Relaxed structures: Fm-3m PbSe(110) on F-43m GaN(110)

1 cell of PbSe(110) on 2 of GaN(110), with [1-10] along [001]; the film is strained by +3.5% and +3.5% in the plane and −2.9% along its normal. The learned potential PET-MAD placed the film on the substrate, for up to three pairs of terminations. DFT then relaxed up to 6 Å on each side of the interface, with the rest of the substrate held and the rest of the film rigid, and the same atoms of each slab alone.

The strained slab of Fm-3m PbSe(110) alone (11 Pb and 11 Se atoms), relaxed in r2SCAN+rVV10:
22
Lattice="0 4.4965 0 -6.359 0 0 0 0 34.56" pbc="T T F"
Pb -3.753 3.303 6.845
Se -0.145 3.303 6.796
Se -3.46 1.055 8.7
Pb -0.341 1.056 8.684
Pb -3.602 3.301 11.03
Se -0.095 3.301 11.011
Se -3.421 1.052 13.069
Pb -0.241 1.052 13.069
Pb -3.421 3.3 15.178
Se -0.241 3.3 15.178
Se -3.421 1.052 17.286
Pb -0.241 1.052 17.286
Pb -3.421 3.3 19.395
Se -0.241 3.3 19.395
Se -3.421 1.052 21.503
Pb -0.241 1.052 21.503
Pb -3.589 3.298 23.538
Se -0.089 3.302 23.537
Se -3.536 1.056 25.888
Pb -0.308 1.055 25.896
Pb -3.252 3.305 27.735
Se -0.479 3.305 27.767
